Relaxed structures: amorphous Hf55Al26Ba19 oxide

A learned potential made each cell by melting and quenching, and DFT then relaxed it at 0 K.

A cell of the glass, with its volume free (Al10Ba7Hf21O64), relaxed in r2SCAN+rVV10:
102
Lattice="11.1941 0 0 0 11.1941 0 0 0 11.1941" pbc="T T T"
O 6.957 7.198 0
O 0.887 2.572 0.157
Ba 1.502 8.322 0.329
O 6.903 10.132 0.364
O 9.185 1.106 0.597
O 0.747 10.881 0.592
O 8.7 3.697 0.809
Hf 8.137 8.568 0.927
Hf 5.371 6.253 1.065
Hf 2.438 0.461 1.208
Al 9.687 5.255 1.285
O 6.296 2.126 1.37
Hf 1.997 3.963 1.365
O 3.622 5.077 1.36
O 3.389 2.302 1.457
O 3.521 9.993 1.467
Hf 7.505 0.391 1.581
O 9.506 7.045 1.689
O 0.121 4.751 1.833
O 6.459 5.081 2.23
Hf 7.598 3.481 2.517
O 4.424 7.28 2.536
O 8.638 10.076 2.466
O 6.712 8.276 2.555
Hf 4.764 9.216 2.84
O 9.108 4.701 3.03
O 0.422 8.578 3.043
O 6.084 10.849 3.022
O 2.039 0.444 3.203
Al 10.144 7.605 3.269
O 8.129 1.516 3.352
O 1.808 3.853 3.423
Ba 4.808 1.956 3.68
Hf 10.972 4.258 3.81
Ba 2.51 6.412 3.923
Hf 7.529 9.527 4.074
Hf 1.223 10.058 4.111
O 10.583 2.403 4.197
O 10.963 6.314 4.185
O 3.176 9.112 4.158
O 8.772 7.952 4.344
O 6.711 3.634 4.383
Ba 6.541 6.341 4.538
O 10.798 10.944 4.674
Hf 9.372 1.054 4.927
O 5.633 9.041 4.954
O 3.983 0.449 5.496
Ba 1.778 2.063 5.498
O 8.325 10.501 5.691
Al 7.577 3.708 5.858
O 0.33 4.332 5.922
O 8.962 4.841 5.884
O 3.939 5.488 5.871
Hf 3.901 9.672 6.006
O 1.806 9.967 6.12
Hf 10.633 6.354 6.187
O 8.57 2.359 6.409
O 1.41 6.95 6.497
O 6.325 1.347 6.697
O 10.368 8.213 6.723
O 10.845 1.594 6.896
Al 4.65 1.221 6.95
O 3.965 2.83 6.985
Al 4.762 4.394 7.05
O 6.501 4.273 7.073
Hf 10.161 3.519 7.24
Al 3.115 6.414 7.208
O 3.531 8.156 7.293
Hf 8.895 9.512 7.41
Hf 1.097 8.736 7.725
O 4.242 10.96 7.919
O 10.156 5.5 7.972
O 7.638 8.162 7.967
O 10.842 10.171 8.047
Al 0.082 0.619 8.268
Hf 7.463 1.588 8.257
O 4.608 5.677 8.294
O 2.194 5.539 8.478
O 8.126 10.998 8.538
O 1.774 1.163 8.612
O 8.836 3.05 8.95
O 0.285 3.465 8.978
Ba 7.569 5.648 9.12
Al 2.986 11.152 9.148
O 2.167 9.645 9.234
O 0.428 7.595 9.271
Hf 0.376 5.654 9.45
Ba 5.622 9.007 9.483
O 6.033 1.861 9.589
Al 1.64 2.57 9.711
O 10.535 1.001 9.78
Hf 3.567 5.388 10.044
O 3.172 3.324 10.076
O 3.583 0.714 10.615
Hf 9.97 2.835 10.67
O 10.06 5.124 10.702
O 5.401 4.54 10.781
O 4.145 7.152 10.783
Hf 4.882 2.546 11.029
O 1.663 5.443 11.01
O 9.626 9.42 11.09
Al 10.298 11.026 11.127

A cell of the glass, with its volume free (Al10Ba7Hf21O64), relaxed in r2SCAN+rVV10:
102
Lattice="11.217 0 0 0 11.217 0 0 0 11.217" pbc="T T T"
O 0.924 5.468 0.17
O 8.44 8.853 0.182
O 5.412 10.205 0.237
O 0.306 8.157 0.484
Ba 3.357 1.792 0.64
O 11.025 2.121 0.608
O 7.724 5.541 0.824
O 5.718 7.414 0.789
O 2.753 9.297 0.774
Hf 6.548 3.625 1.043
O 5.945 1.696 1.082
Ba 9.973 4.402 1.16
O 3.077 6.759 1.192
Hf 6.916 11.131 1.304
Hf 4.544 8.919 1.542
O 11.1 10.632 1.616
O 8.703 0.802 1.773
Al 10.471 1.006 1.82
Al 1.676 5.775 1.784
O 5.151 4.944 1.874
O 2.099 4.195 2.348
Ba 9.517 7.986 2.36
O 6.748 9.365 2.454
O 7.77 3.42 2.744
O 4.166 10.538 2.781
O 0.829 6.762 2.93
Ba 1.655 9.204 3.071
O 6.62 0.634 3.32
O 9.569 5.62 3.412
O 10.412 1.654 3.462
O 3.798 2.284 3.476
O 4.698 7.85 3.483
Hf 5.131 5.856 3.575
Hf 8.295 1.649 3.676
Al 2.673 3.579 3.846
Al 6.355 8.489 3.919
Hf 4.728 0.684 4.11
O 6.975 6.758 4.076
Hf 8.156 4.811 4.439
O 1.155 0.014 4.709
O 3.642 4.948 4.693
O 6.086 4.452 4.807
O 8.904 0.1 5.018
O 1.5 3.258 5.085
O 8.778 2.947 5.208
Ba 0.357 5.986 5.286
Hf 10.762 0.888 5.389
O 6.692 9.272 5.416
O 3.713 11.102 5.637
O 1.927 8.405 5.697
O 5.916 1.081 5.83
Al 4.743 4.115 5.924
O 8.995 5.267 6.19
Hf 1.997 10.236 6.304
Hf 7.353 10.956 6.419
O 3.861 2.724 6.567
O 11.048 2.306 6.789
O 11.161 10.553 6.853
Hf 1.818 2.878 7.018
Hf 9.351 3.466 7.248
Ba 7.39 7.198 7.191
O 10.199 7.777 7.176
O 5.133 5.06 7.334
Hf 4.473 0.862 7.435
O 8.317 1.354 7.377
O 2.009 4.809 7.46
Ba 3.362 7.083 7.472
O 2.243 0.885 7.637
Al 10.099 9.453 7.684
O 8.352 9.734 7.729
O 3.35 9.866 7.923
O 5.905 10.714 7.931
O 7.668 3.869 8.139
O 10.595 4.891 8.313
Al 10.336 6.656 8.524
O 5.719 2.116 8.626
Hf 5.906 4.117 8.964
O 0.775 6.957 9.103
Al 2.272 10.98 9.12
Hf 7.767 1.733 9.263
O 9.74 2.33 9.303
O 1.309 2.95 9.311
Hf 1.245 4.95 9.393
O 8.878 6.832 9.437
O 10.004 9.774 9.449
O 6.712 8.683 9.471
Hf 4.958 9.75 9.516
O 1.562 9.399 9.649
O 3.864 0.349 9.661
O 6.058 6.039 9.714
Al 8.209 9.673 9.734
O 3.023 5.786 9.854
O 4 8.04 9.976
Al 0.046 1.967 10.075
O 0.974 0.474 10.154
O 7.704 0.064 10.387
O 7.433 3.272 10.551
Hf 2.026 7.682 10.703
O 4.896 3.941 10.823
Hf 7.453 7.11 10.833
Hf 0.075 9.943 10.937
Hf 4.556 5.95 11.174

A cell of the glass, with its volume free (Al10Ba7Hf20O62), relaxed in r2SCAN+rVV10:
99
Lattice="10.959 0 0 0 10.959 0 0 0 10.959" pbc="T T T"
Ba 4.813 0.033 0.015
Hf 8.996 1.404 0.062
Ba 6.095 7.103 0.092
O 4.752 2.973 0.204
Ba 1.418 9.297 0.405
O 10.941 1.739 0.568
O 8.456 3.373 0.559
O 8.98 9.15 0.729
Al 1.78 1.838 0.801
O 2.392 6.235 1.075
Hf 6.47 2.912 1.255
Hf 3.514 4.337 1.26
Hf 9.474 7.091 1.29
O 5.752 4.833 1.698
O 8.389 0.868 1.8
O 10.365 5.43 1.839
O 5.94 9.316 1.774
O 5.583 1.493 2.307
O 1.543 4.098 2.299
Al 1.056 5.951 2.303
O 7.691 6.975 2.271
Hf 7.714 10.004 2.263
O 0.214 7.703 2.402
O 2.522 1.613 2.482
O 0.688 10.312 2.567
Ba 9.966 3.133 2.788
O 7.377 3.413 3.228
O 3.833 3.577 3.282
Hf 7.08 5.439 3.366
Al 4.348 1.781 3.474
Al 10.829 8.993 3.622
O 9.01 9.228 3.573
Al 2.063 3.131 3.655
O 1.997 6.13 3.787
Hf 1.742 0.055 4.045
O 7.068 10.934 4.042
Ba 4.728 8.657 4.11
O 3.768 0.282 4.269
O 0.851 1.949 4.342
O 5.458 5.835 4.394
O 2.032 8.951 4.425
O 8.661 5.755 4.6
O 9.153 1.575 4.82
Hf 7.124 2.126 4.917
O 10.753 10.403 4.905
O 5.104 2.534 5.075
O 2.344 3.817 5.318
O 10.645 7.936 5.289
Hf 8.609 10.51 5.277
Hf 4.248 4.585 5.364
Hf 1.599 7.124 5.376
Al 10.758 1.342 5.74
O 7.677 3.494 6.195
O 3.396 6.427 6.184
Hf 8.947 6.853 6.201
O 7.997 8.835 6.245
O 1.4 0.438 6.442
O 7.118 0.754 6.499
O 10.77 3.004 6.651
O 0.72 5.671 6.714
Al 1.347 3.999 6.756
O 7.028 6.625 6.754
O 4.652 8.957 6.783
O 9.779 0.251 6.948
Ba 4.03 0.583 6.862
Hf 0.236 9.639 6.962
Al 9.12 3.583 7.145
O 1.869 8.485 7.088
O 4.839 4.501 7.303
Hf 6.508 8.613 7.637
O 9.214 5.317 7.657
Al 6.158 5.556 7.838
O 10.032 7.916 7.818
Hf 3.503 7.646 7.867
O 2.425 3.316 8.006
Hf 7.088 1.15 8.527
O 5.355 7.037 8.467
O 5.223 2.045 8.597
O 6.078 10.387 8.627
O 8.751 2.66 8.671
Hf 0.068 6.257 8.71
Ba 0.619 1.621 8.915
O 2.065 6.317 8.892
O 0.217 9.959 8.958
Hf 4.068 3.556 9.211
O 6.731 4.683 9.215
O 7.661 8.315 9.197
O 8.74 0.064 9.557
O 10.656 4.577 9.611
Hf 9.413 9.051 9.638
Hf 8.626 4.508 9.863
O 3.472 8.171 9.982
O 4.106 5.309 10.364
Al 2.888 6.561 10.402
O 10.686 7.51 10.387
O 6.933 1.595 10.603
O 2.379 0.581 10.708
O 8.473 6.222 10.745
O 2.399 3.292 10.878

A cell of the glass, with its volume free (Al10Ba7Hf21O64), relaxed in r2SCAN+rVV10:
102
Lattice="11.1956 0 0 0 11.1956 0 0 0 11.1956" pbc="T T T"
O 0.254 5.982 0.12
O 8.983 10.636 0.608
O 7.913 1.784 0.683
Al 8.952 8.9 0.712
O 7.371 8.183 0.82
O 8.911 5.74 0.866
Hf 11.084 11.152 0.876
O 1.899 8.216 1.055
Hf 1.702 3.255 1.494
Al 10.542 5.477 1.533
O 4.839 8.361 1.452
O 10.436 8.421 1.453
O 6.483 10.771 1.451
O 1.412 1.147 1.558
O 10.986 3.801 1.636
O 6.317 3.956 1.645
Ba 3.633 10.853 1.64
Hf 3.278 6.842 1.782
O 2.386 5.099 2.024
Hf 7.189 5.697 2.024
O 3.78 2.84 2.234
Hf 8.134 0.681 2.316
O 10.123 0.913 2.458
O 4.993 5.899 2.641
Al 4.934 4.111 2.668
Hf 6.513 9.043 2.679
O 0.598 10.209 2.807
O 10.619 6.345 3.065
Hf 0.455 8.237 3.123
O 7.522 7.342 3.338
O 8.052 10.105 3.397
O 1.544 2.704 3.541
O 8.311 4.835 3.463
O 2.275 7.448 3.54
Hf 0.554 0.924 3.725
O 7.877 2.135 3.651
O 2.548 0.368 4.07
O 5.169 1.015 4.221
Hf 3.395 2.112 4.164
O 5.189 9.41 4.163
O 5.228 3.588 4.361
Al 8.896 3.49 4.6
Ba 1.011 4.892 4.593
Hf 8.976 6.511 4.69
Al 6.488 2.119 4.756
O 10.451 2.509 4.893
O 10.586 8.09 4.865
O 9.721 4.894 5.511
O 0.058 0.191 5.621
Hf 5.361 10.71 5.691
O 7.525 3.225 5.805
O 7.047 6.082 5.812
Ba 3.626 7.676 5.766
Ba 8.844 10.086 5.788
O 6.983 0.688 5.891
O 2.619 2.647 5.963
Hf 5.73 4.575 6.225
O 1.33 6.248 6.597
O 1.591 9.023 6.554
Hf 10.982 2.026 6.825
O 5.298 2.527 6.769
O 9.207 7.289 6.778
O 6.293 9.299 6.794
O 4.181 5.488 6.897
O 3.916 0.098 7.009
Hf 0.125 7.669 7.02
Al 0.768 10.464 6.966
Al 3.685 1.901 7.093
O 9.217 1.609 7.492
Hf 7.22 2.012 7.584
O 10.528 9.661 7.75
O 1.099 0.715 7.843
Hf 7.748 6.279 7.773
O 6.726 4.472 7.993
O 0.49 3.136 8.357
O 6.224 0.25 8.467
Al 6.604 9.513 8.519
O 3.495 2.038 8.796
Ba 2.134 5.248 8.822
O 0.713 7.487 8.953
O 6.905 7.675 8.994
O 8.911 5.645 9.217
Hf 4.225 0.091 9.267
Al 9.789 9.594 9.342
O 8.122 10.169 9.304
O 7.328 2.244 9.538
Hf 1.496 1.712 9.628
O 5.147 9.405 9.659
O 2.518 0.004 10.252
O 9.402 8.065 10.339
Ba 9.525 3.387 10.421
O 11.145 9.873 10.44
Ba 5.28 3.668 10.46
Hf 7.12 0.485 10.645
O 11.01 1.343 10.635
Al 8.331 6.581 10.573
O 5.145 0.926 10.801
O 2.171 3.259 10.751
Hf 5.501 7.691 10.827
O 3.905 6.541 10.921
Hf 0.469 7.87 10.896
O 6.653 6.011 11.037

A cell of the glass, with its volume free (Al10Ba8Hf21O65), relaxed in r2SCAN+rVV10:
104
Lattice="11.3552 0 0 0 11.3552 0 0 0 11.3552" pbc="T T T"
Hf 8.897 1.302 0.346
O 7.603 5.626 0.368
Al 2.727 6.136 0.41
O 9.738 3.159 0.582
Hf 0.415 3.396 0.61
O 4.513 6.025 0.613
Hf 5.813 4.557 0.667
Al 8.053 7.262 0.935
O 4.072 9.098 0.941
O 1.787 1.793 1.018
O 7.4 2.943 0.982
O 7.171 0.321 1.085
Hf 5.77 10.078 1.058
O 4.677 2.922 1.157
O 1.845 4.772 1.216
O 0.971 10.502 1.242
O 6.923 8.448 1.477
O 10.766 5.124 1.644
O 4.543 0.409 1.651
Hf 8.814 4.552 1.718
Hf 2.104 8.776 1.66
O 9.896 0.82 2.079
Hf 6.183 1.759 2.111
O 2.643 6.853 2.215
O 8.795 6.729 2.448
Hf 0.76 0.755 2.558
O 0.119 2.661 2.721
O 6.382 4.621 2.713
Hf 0.785 6.063 2.839
O 0.484 8.042 2.785
Ba 8.653 10.077 3.004
Ba 5.048 7.373 3.093
O 5.834 10.137 3.138
Ba 3.118 3.378 3.321
O 7.724 1.291 3.486
O 2.954 9.479 3.474
O 2.427 0.898 3.623
O 8.785 3.861 3.582
Hf 4.118 11.123 3.69
Hf 9.688 2.069 3.775
O 5.226 1.729 3.925
Al 9.19 6.873 4.18
O 11.018 0.244 4.292
Al 6.92 4.554 4.436
O 1.67 5.201 4.511
O 10.691 6.048 4.456
O 7.824 6.072 4.934
O 9.379 8.474 4.908
O 5.428 5.411 5.172
Hf 6.769 1.16 5.312
O 11.258 2.807 5.259
Ba 0.962 9.193 5.374
O 8.982 1.495 5.644
O 7.046 3.192 5.607
O 4.903 11.229 5.579
Hf 11.307 4.672 5.834
O 5.37 8.276 5.799
O 7.438 10.391 5.852
Hf 11.172 0.996 6.24
Al 5.788 9.898 6.332
Hf 6.485 6.761 6.357
O 1.546 0.238 6.571
Ba 3.233 5.991 6.559
O 9.596 4.429 6.815
Hf 9.018 9.194 6.785
O 10.291 10.756 7.107
Hf 8.514 2.79 7.266
O 6.821 1.307 7.403
O 7.898 7.679 7.414
O 1.089 4.923 7.458
O 10.711 8.226 7.504
Ba 3.499 0.994 7.825
O 4.206 3.821 7.841
O 10.276 1.839 7.945
O 2.295 8.174 7.883
O 5.588 6.166 8.029
O 5.434 10.21 8.016
O 7.429 4.02 8.368
Al 5.784 4.445 8.393
O 8.431 10.098 8.725
Hf 0.695 8.287 8.968
Hf 6.633 0.123 9.079
Hf 10.015 0.15 9.112
Ba 9.061 5.931 9.106
Al 1.012 5.129 9.221
Al 3.64 4.016 9.519
O 0.097 6.545 9.573
O 8.312 1.287 9.676
Ba 4.347 8.266 9.651
O 0.182 10.137 9.658
O 2.674 5.433 9.903
O 2.873 2.582 9.96
O 0.24 3.908 10.111
O 5.311 4.219 10.09
O 5.198 0.894 10.163
Al 8.287 9.434 10.395
O 2.581 11.217 10.444
O 6.551 9.795 10.498
O 11.009 1.103 10.74
O 8.807 7.874 10.855
Al 0.896 11.174 10.932
O 9.247 10.678 11.112
O 2.015 7.756 11.187
Hf 3.559 1.354 11.33

A cell of the glass, with its volume free (Al10Ba7Hf21O64), relaxed in r2SCAN+rVV10:
102
Lattice="11.1856 0 0 0 11.1856 0 0 0 11.1856" pbc="T T T"
O 3.229 0.889 0.14
Hf 2.949 9.881 0.217
O 1.122 5.954 0.305
O 2.301 3.381 0.397
Ba 7.817 6.979 0.369
Hf 3.093 6.709 0.543
O 8.214 2.777 0.716
O 4.558 8.107 0.666
Al 3.796 2.433 0.908
O 6.029 10.354 0.906
O 1.935 8.305 1.096
Ba 8.366 0.205 1.324
O 5.479 2.656 1.291
O 11.122 2.793 1.291
O 0.831 0.306 1.507
Hf 0.066 7.731 1.495
Hf 1.158 4.483 1.822
O 9.485 8.566 1.989
O 2.838 5.571 2.203
O 3.374 10.172 2.183
Hf 5.212 9.248 2.309
O 3.114 2.133 2.55
O 10.783 5.942 2.469
Hf 0.23 1.497 3.009
O 7.814 6.236 3.153
O 0.484 8.885 3.222
Ba 6.822 3.472 3.338
O 9.957 0.121 3.428
O 5.233 7.487 3.388
O 7.255 9.114 3.4
Hf 3.429 0.523 3.573
O 0.852 3.586 3.599
O 5.228 10.808 3.643
Al 9.477 6.084 3.731
O 7.453 0.875 3.795
Hf 9.667 9.308 3.845
Al 6.859 7.436 4.054
O 1.45 0.439 4.199
Al 1.291 9.839 4.442
Al 6.762 10.537 4.448
O 10.384 2.129 4.821
O 9.483 4.703 4.781
O 9.688 7.495 4.78
Ba 3.585 6.176 4.851
Al 10.933 3.784 4.954
O 2.957 9.756 4.957
O 5.133 4.098 5.143
Hf 8.81 0.996 5.327
O 8.36 10.152 5.424
O 3.891 1.171 5.474
O 11.098 9.704 5.535
O 6.918 7.39 5.813
O 1.116 6.642 5.87
O 5.93 10.001 5.969
O 7.178 2.035 6.104
O 0.608 3.858 6.445
Hf 4.866 2.746 6.518
Hf 4.071 10.491 6.461
Hf 10.838 7.925 6.568
Ba 0.697 1.348 7.064
Al 0.841 5.427 7.084
Hf 7.319 8.952 7.084
Ba 7.91 5.177 7.222
O 9.295 0.958 7.256
O 3.632 8.611 7.472
O 9.104 8.316 7.551
O 5.105 0.874 7.744
O 3.366 3.417 7.664
O 10.505 6.093 7.765
O 2.664 10.964 7.855
O 6.116 3.312 8.04
O 0.724 8.734 8.015
Hf 7.438 1.576 8.107
O 5.287 5.792 8.086
O 7.43 10.668 8.296
O 1.751 5.656 8.56
Al 2.206 9.355 8.663
Hf 4.453 7.4 8.818
O 6.19 8.409 8.837
O 8.63 3.008 8.867
Hf 3.752 1.024 9.26
O 1.917 1.933 9.269
Al 5.294 4.398 9.269
Ba 10.051 10.038 9.369
Hf 2.42 3.957 9.471
Hf 11.079 6.069 9.77
O 0.344 3.926 9.873
O 2.816 8.127 9.909
O 4.329 10.295 9.856
O 4.3 2.941 10.038
O 6.646 1.23 10.14
Hf 6.414 10.248 10.054
O 1.516 10.459 10.124
O 3.861 5.567 10.183
O 10.392 1.296 10.348
Hf 9.617 3.241 10.517
O 6.53 4.473 10.495
O 9.412 5.289 10.469
O 8.036 9.423 10.728
O 10.58 7.755 10.761
Hf 1.023 1.483 11.11
Al 6.595 2.82 11.133
